Relaxed surfaces of PdMn3F8 (R-3)

Miller indices refer to the conventional cell with roughly a = 7.4 Å, c = 9.1 Å. A slab's termination, or an adsorbate's site, needn't be the most stable one. Unless it was free, the lattice is the bulk crystal's, which may come from another functional.

A (02-21) slab (32 F, 12 Mn and 4 Pd atoms, net moment 56 μB), relaxed in r2SCAN+U:
48
Lattice="7.4482 0 0 -3.7241 6.4336 0 0 0 25.5285" pbc="T T F"
F -0.917 5.796 7.13
F 0.029 1.193 7.282
F 3.218 2.548 7.32
F 1.917 5.385 7.929
Pd 0.11 4.376 8.046
Mn 1.947 1.058 8.07
F -1.69 3.348 8.129
Mn 5.714 1.155 8.245
Mn 3.744 4.211 8.317
F 1.183 2.975 9.074
F 3.875 0.764 9.181
F -2.949 5.947 9.175
F 6.321 1.529 10.197
F 3.7 3.468 10.257
F -0.642 4.641 10.503
F 1.878 5.386 11.076
Mn 3.742 0.04 11.19
F 1.918 1.16 11.172
Mn 1.703 3.283 11.182
Pd -3.662 6.428 11.24
Mn 5.573 3.229 11.338
F 4.44 1.732 12.271
F -0.01 2.825 12.344
F -2.535 4.955 12.413
F 2.535 3.584 13.116
F 0.01 5.714 13.184
F 6.732 0.373 13.257
Mn 1.875 5.31 14.19
Mn -0.018 2.065 14.338
Pd 3.662 2.111 14.289
Mn -1.703 5.256 14.347
F 1.806 0.945 14.357
F 5.571 3.153 14.453
F 0.642 3.898 15.025
F 4.851 0.576 15.331
F 3.748 5.071 15.272
F -0.15 1.342 16.347
F 2.949 2.592 16.354
F -1.183 5.564 16.455
Mn 3.704 4.329 17.212
Mn 5.458 0.951 17.284
F 1.69 5.191 17.4
Mn 1.777 1.048 17.458
Pd -0.11 4.163 17.483
F 5.531 3.154 17.599
F 3.695 0.912 18.246
F -3.218 5.991 18.209
F 0.917 2.743 18.398

A (0001) slab (32 F, 12 Mn and 4 Pd atoms, net moment 52 μB), relaxed in r2SCAN+U:
48
Lattice="7.4482 0 0 3.7241 6.4503 0 0 0 25.4593" pbc="T T F"
F 8.176 1.794 7.21
F 4.914 4.923 7.21
F 9.255 6.184 7.21
F 3.724 2.15 7.924
Pd 0 0 8.135
Mn 9.247 3.119 8.233
Mn 5.526 3.333 8.233
F 7.448 4.3 8.156
Mn 7.572 6.448 8.233
F 2.007 0.337 9.178
F 6.153 1.57 9.178
F 3.012 4.543 9.178
F 8.627 2.769 10.228
F 5.533 4.045 10.228
F 8.184 6.087 10.228
F 3.724 2.15 11.066
F 0 0 11.209
Mn 1.89 1.024 11.19
Mn 5.617 1.125 11.19
Mn 3.666 4.302 11.19
Pd 7.448 4.3 11.262
F 6.752 2.507 12.304
F 9.349 4.594 12.304
F 6.244 5.799 12.304
F 4.929 0.651 13.155
F 1.823 1.856 13.155
F 4.42 3.943 13.155
F 0 0 14.25
Pd 3.724 2.15 14.197
Mn 7.506 2.148 14.269
Mn 5.556 5.326 14.269
Mn 9.283 5.426 14.269
F 7.448 4.3 14.394
F 2.988 0.364 15.231
F 5.639 2.406 15.231
F 2.545 3.681 15.231
F 8.16 1.907 16.281
F 5.02 4.88 16.281
F 9.165 6.113 16.281
Mn 3.601 0.002 17.227
Mn 5.646 3.117 17.227
Mn 1.926 3.331 17.227
Pd 0 0 17.325
F 3.724 2.15 17.304
F 7.448 4.3 17.535
F 1.917 0.266 18.249
F 6.259 1.527 18.249
F 2.996 4.657 18.249

A (10-11) slab (16 F, 6 Mn and 2 Pd atoms, net moment 28 μB), relaxed in r2SCAN+U with the first 10 atoms held:
24
Lattice="5.2615 0 0 -0.0102 5.2615 0 0 0 23.8914" pbc="T T F"
Mn 2.615 2.621 10.622
Pd 5.241 5.251 10.622
F 4.378 1.814 11.472
F 3.416 4.399 11.49
F 1.763 1.766 12.402
F 0.828 4.38 12.447
Mn 5.241 2.615 13.252
Mn 2.605 5.246 13.252
F 4.392 0.851 14.058
F 3.458 3.465 14.103
F 1.719 1.561 7.249
F 0.89 4.195 7.242
Mn 0.124 2.535 8.056
Mn 2.483 5.159 8.059
F 4.371 0.817 8.723
F 3.5 3.437 8.768
F 1.826 0.821 9.843
F 0.866 3.415 9.843
F 1.843 0.485 15.23
F 1.033 3.043 15.181
Mn 3.151 2.108 15.716
Pd 0.219 4.691 16.023
F 4.587 1.02 16.733
F 3.953 3.664 16.746

A (2-1-13) slab (40 F, 15 Mn and 5 Pd atoms, net moment 69 μB), relaxed in r2SCAN+U with the first 24 atoms held:
60
Lattice="5.2615 0 0 -0.0102 11.7743 0 0 0 26.5045" pbc="T T F"
F 3.437 8.606 11.033
F 1.742 0.78 11.102
Pd 5.221 4.693 11.067
Mn 2.585 10.58 11.067
F 3.395 3.543 11.463
F 0.822 8.149 11.842
Mn 5.221 1.16 12.243
Mn 2.585 7.047 12.243
F 4.361 10.996 12.175
F 0.808 3.098 12.311
F 4.347 5.945 12.643
F 1.774 10.551 13.023
F 3.437 1.539 13.384
Mn 2.585 3.513 13.418
Pd 5.21 9.4 13.418
F 1.732 5.487 13.453
F 3.385 8.25 13.814
F 0.822 1.081 14.194
F 4.361 3.928 14.526
Mn 5.21 5.867 14.594
Mn 2.574 11.754 14.594
F 0.798 7.805 14.662
F 4.337 10.652 14.995
F 1.774 3.483 15.374
F 0.828 10.571 7.408
F 4.03 8.36 8.116
Mn 2.302 9.317 8.054
F 1.573 1.193 8.406
F 1.499 7.305 8.401
F 3.432 3.815 8.519
Pd 5.252 0.087 8.712
Mn 2.431 5.492 8.855
F 3.557 10.787 9.11
F 1.068 3.836 9.454
Mn 2.57 2.38 9.756
F 4.229 6.155 9.792
Mn 5.151 8.014 9.847
F 1.194 9.661 9.811
F 4.455 1.331 10.118
F 1.679 5.983 10.727
Pd -0.001 2.334 15.745
F 3.371 6.369 15.733
Mn 2.485 8.292 15.839
F 1.671 10.283 15.852
F 3.44 1.205 16.074
F 0.712 5.582 16.463
Mn 2.523 4.843 16.912
Mn 5.162 10.731 16.965
F 4.139 8.767 17.112
F 0.959 0.835 17.164
F 4.131 3.513 17.183
F 1.379 8.392 17.707
Mn 2.863 1.564 18.086
F 1.615 3.34 18.244
Pd 5.077 7.28 18.163
F 3.798 11.52 18.229
F 3.625 5.872 18.468
Mn 5.056 4.141 18.952
F 0.807 5.891 19.194
F 4.016 2.543 19.543
